Relaxed structures: Pn-3m Cu2O(111) on P63/m Ba4Ta2O9(0001)

2 cells of Cu2O(111) on 2 of Ba4Ta2O9(0001), with [10-1] along [11-20]; the film is strained by +1.2% and +1.2% in the plane and −2.1% along its normal. The learned potential PET-MAD placed the film on the substrate, for up to three pairs of terminations. DFT then relaxed up to 6 Å on each side of the interface, with the rest of the substrate held and the rest of the film rigid, and the same atoms of each slab alone.

The interface (24 Ba, 72 Cu, 90 O and 12 Ta atoms), relaxed in r2SCAN+rVV10:
198
Lattice="6.0695 0 0 0 10.5126 0 0 0 60.48" pbc="T T F"
Ba 0.036 10.47 7.873
O 2.014 10.033 9.189
O 5.711 1.758 9.358
O 1.551 4.026 9.409
O 4.758 4.54 9.44
O 2.607 7.179 9.384
O 4.799 9.132 9.351
Ba 0.042 6.808 9.704
Ba 3.032 1.915 9.831
Ta 6.051 3.471 10.214
Ta 3.088 8.76 10.193
Ba 3.043 5.264 11.531
O 1.175 2.469 11.722
O 4.607 2.931 11.734
O 0.258 5 11.694
O 4.215 7.766 11.688
O 1.602 8.309 11.657
O 3.35 10.291 11.692
Ba 6.066 0.001 11.788
Ta 0 3.504 13.184
Ta 3.035 8.761 13.184
Ba 3.035 1.752 13.632
Ba 0 7.008 13.632
O 5.654 1.862 14.029
O 1.63 3.966 14.029
O 4.855 4.685 14.029
O 2.619 7.118 14.029
O 4.665 9.222 14.029
O 1.82 9.941 14.029
Ba 0 0 15.803
Ba 3.035 5.256 15.803
O 4.249 0.571 17.577
O 1.405 1.291 17.577
O 3.45 3.394 17.577
O 1.214 5.827 17.577
O 4.439 6.547 17.577
O 0.415 8.651 17.577
Ba 0 3.504 17.973
Ba 3.035 8.761 17.973
Ta 3.035 1.752 18.421
Ta 0 7.008 18.421
Ba 0 0 19.907
O 2.745 0.235 19.907
O 4.494 2.26 19.907
O 1.866 2.762 19.907
Ba 3.035 5.256 19.907
O 5.779 5.491 19.907
O 1.459 7.516 19.907
O 4.9 8.018 19.907
Ta 3.035 1.752 21.393
Ta 0 7.008 21.393
Ba 0 3.504 21.841
Ba 3.035 8.761 21.841
O 4.249 0.571 22.237
O 1.405 1.291 22.237
O 3.45 3.394 22.237
O 1.214 5.827 22.237
O 4.439 6.547 22.237
O 0.415 8.651 22.237
Ba 0 0 24.011
Ba 3.035 5.256 24.011
O 5.654 1.862 25.785
O 1.63 3.966 25.785
O 4.855 4.685 25.785
O 2.619 7.118 25.785
O 4.665 9.222 25.785
O 1.82 9.941 25.785
Ba 3.035 1.752 26.182
Ba 0 7.008 26.182
Ta 0.003 3.519 26.649
Ta 3.034 8.762 26.611
Ba 0 0.035 28.043
O 0.247 5.034 28.078
Ba 3.039 5.268 28.139
O 4.215 7.806 28.104
O 1.584 8.293 28.095
O 3.325 10.318 28.057
O 1.171 2.534 28.188
O 4.666 2.935 28.18
Ta 3.057 8.863 29.547
Ta 0.004 3.546 29.663
Ba 0.02 7.005 29.97
Ba 3.04 1.843 30.136
O 1.571 4.291 30.384
O 4.746 4.69 30.368
O 2.703 7.216 30.389
O 4.643 9.444 30.388
O 1.796 10.029 30.364
O 5.851 2.011 30.816
Cu 0.171 9.899 31.307
Ba 3.052 5.537 32.173
O 0.028 7.667 32.536
Cu 5.922 1.338 32.616
O 2.933 2.524 32.665
Cu 1.447 8.662 33.14
Cu 4.674 8.685 33.112
Cu 2.99 0.784 33.248
Cu 1.385 3.212 33.363
Cu 4.466 3.177 33.449
Cu 6.056 6.095 33.446
O 3.056 9.482 33.522
O 5.96 4.265 33.621
O 6.009 0.764 34.486
O 3.01 5.958 34.849
Cu 6.037 9.566 35.247
Cu 1.419 1.528 35.343
Cu 4.526 1.504 35.37
Cu 6.007 4.236 35.448
Cu 1.531 6.885 35.444
Cu 4.493 6.883 35.443
Cu 3.03 9.486 35.365
Cu 2.983 4.221 35.492
O 2.971 2.395 35.949
O 6.047 7.819 35.932
O 2.995 9.486 37.203
O 6.032 4.223 37.265
Cu 2.997 2.475 37.762
Cu 6.03 2.474 37.763
Cu 1.479 5.102 37.761
Cu 4.514 5.106 37.761
Cu 2.996 7.731 37.763
Cu 6.032 7.731 37.762
Cu 1.48 10.362 37.761
Cu 4.514 10.358 37.761
O 6.031 0.722 38.323
O 2.996 5.979 38.323
O 2.997 2.474 39.598
O 6.031 7.73 39.598
Cu 2.996 0.722 40.159
Cu 6.032 0.723 40.158
Cu 1.48 3.353 40.157
Cu 4.514 3.35 40.157
Cu 2.997 5.979 40.158
Cu 6.03 5.979 40.159
Cu 1.479 8.606 40.157
Cu 4.514 8.61 40.157
O 6.031 4.227 40.719
O 2.996 9.483 40.719
O 6.031 0.722 41.994
O 2.997 5.978 41.994
Cu 1.479 1.598 42.553
Cu 4.514 1.601 42.553
Cu 2.996 4.226 42.554
Cu 6.032 4.227 42.554
Cu 1.48 6.858 42.553
Cu 4.514 6.854 42.553
Cu 2.997 9.484 42.554
Cu 6.03 9.483 42.554
O 2.996 2.474 43.114
O 6.031 7.731 43.114
O 6.031 4.226 44.389
O 2.997 9.483 44.389
Cu 1.479 5.102 44.949
Cu 4.514 5.106 44.949
Cu 1.48 10.362 44.949
Cu 4.514 10.358 44.949
Cu 2.997 2.475 44.95
Cu 6.03 2.474 44.95
Cu 2.996 7.731 44.95
Cu 6.032 7.731 44.95
O 6.031 0.722 45.51
O 2.996 5.979 45.51
O 2.997 2.474 46.785
O 6.031 7.73 46.785
Cu 2.996 0.722 47.346
Cu 6.032 0.723 47.346
Cu 1.48 3.353 47.344
Cu 4.514 3.35 47.344
Cu 2.997 5.979 47.346
Cu 6.03 5.979 47.346
Cu 1.479 8.606 47.344
Cu 4.514 8.61 47.344
O 6.031 4.227 47.906
O 2.996 9.483 47.906
O 6.056 0.738 49.154
O 3.021 5.994 49.154
Cu 4.483 1.589 49.589
Cu 3.002 4.224 49.639
Cu 1.448 6.845 49.589
Cu 6.037 9.48 49.639
Cu 1.502 1.618 49.71
Cu 0.183 4.342 49.739
Cu 4.537 6.874 49.71
Cu 3.218 9.598 49.739
O 3.012 2.491 50.24
O 6.047 7.747 50.24
O 0.41 4.465 51.58
O 3.444 9.721 51.58
Cu 4.074 2.899 51.766
Cu 1.039 8.155 51.766
Cu 1.826 0.021 51.992
Cu 4.97 0.167 52.016
Cu 0.389 2.665 52.026
Cu 4.86 5.277 51.992
Cu 1.935 5.423 52.016
Cu 3.423 7.922 52.026
O 0.411 0.959 52.62
O 3.446 6.215 52.62

The strained slab of Pn-3m Cu2O(111) alone (72 Cu and 36 O atoms), relaxed in r2SCAN+rVV10:
108
Lattice="6.0695 0 0 0 10.5126 0 0 0 33.6" pbc="T T F"
O 5.358 7.644 6.66
O 2.965 2.373 6.923
Cu 5.744 6.001 7.323
Cu 0.756 8.515 7.294
Cu 3.866 8.452 7.281
Cu 2.734 0.656 7.426
Cu 4.452 3.238 7.485
Cu 1.529 3.336 7.483
Cu 2.08 6.423 7.495
O 5.996 4.229 7.779
O 2.34 9.382 7.77
Cu 5.054 10.479 7.764
O 2.97 5.976 9.114
O 0.005 0.726 9.167
Cu 6.014 4.218 9.636
Cu 2.728 9.446 9.614
Cu 1.51 1.606 9.706
Cu 2.997 4.231 9.679
Cu 4.457 6.837 9.736
Cu 4.594 1.642 9.764
Cu 1.481 6.801 9.872
Cu 6.053 9.52 9.858
O 5.987 7.718 10.247
O 3.031 2.481 10.254
O 6.028 4.223 11.485
O 3 9.48 11.453
Cu 2.995 2.471 12.063
Cu 6.028 2.47 12.063
Cu 1.477 5.098 12.061
Cu 4.512 5.101 12.061
Cu 2.993 7.726 12.063
Cu 6.03 7.727 12.063
Cu 1.478 10.357 12.061
Cu 4.512 10.354 12.061
O 6.029 0.718 12.623
O 2.994 5.974 12.623
O 2.994 2.47 13.898
O 6.029 7.726 13.898
Cu 2.993 0.718 14.459
Cu 6.03 0.719 14.459
Cu 1.478 3.349 14.457
Cu 4.512 3.346 14.457
Cu 2.995 5.975 14.459
Cu 6.028 5.974 14.459
Cu 1.477 8.602 14.457
Cu 4.512 8.605 14.457
O 6.029 4.222 15.019
O 2.994 9.479 15.019
O 6.029 0.718 16.294
O 2.994 5.974 16.294
Cu 1.477 1.593 16.853
Cu 4.512 1.597 16.853
Cu 2.993 4.222 16.855
Cu 6.03 4.223 16.854
Cu 4.512 6.85 16.853
Cu 1.478 6.853 16.853
Cu 2.995 9.479 16.854
Cu 6.028 9.478 16.855
O 2.994 2.47 17.415
O 6.029 7.726 17.415
O 6.029 4.222 18.69
O 2.994 9.478 18.69
Cu 1.477 5.098 19.249
Cu 4.512 5.101 19.249
Cu 1.478 10.357 19.249
Cu 4.512 10.354 19.249
Cu 2.995 2.471 19.25
Cu 6.028 2.47 19.25
Cu 2.993 7.726 19.25
Cu 6.03 7.727 19.25
O 6.029 0.718 19.811
O 2.994 5.974 19.811
O 2.994 2.47 21.086
O 6.029 7.726 21.086
Cu 2.993 0.718 21.646
Cu 6.03 0.719 21.646
Cu 1.478 3.349 21.645
Cu 4.512 3.346 21.645
Cu 2.995 5.975 21.646
Cu 6.028 5.974 21.646
Cu 1.477 8.602 21.645
Cu 4.512 8.605 21.645
O 6.029 4.222 22.206
O 2.994 9.479 22.206
O 6.054 0.734 23.454
O 3.019 5.99 23.454
Cu 4.48 1.585 23.889
Cu 3 4.219 23.939
Cu 1.446 6.841 23.889
Cu 6.035 9.476 23.939
Cu 1.5 1.614 24.01
Cu 0.181 4.337 24.039
Cu 4.535 6.87 24.01
Cu 3.216 9.594 24.039
O 3.01 2.487 24.54
O 6.045 7.743 24.54
O 0.407 4.46 25.88
O 3.442 9.717 25.88
Cu 4.072 2.894 26.066
Cu 1.037 8.151 26.066
Cu 1.823 0.017 26.292
Cu 4.968 0.162 26.317
Cu 0.386 2.661 26.326
Cu 4.858 5.273 26.292
Cu 1.933 5.419 26.317
Cu 3.421 7.917 26.326
O 0.409 0.954 26.92
O 3.443 6.21 26.92
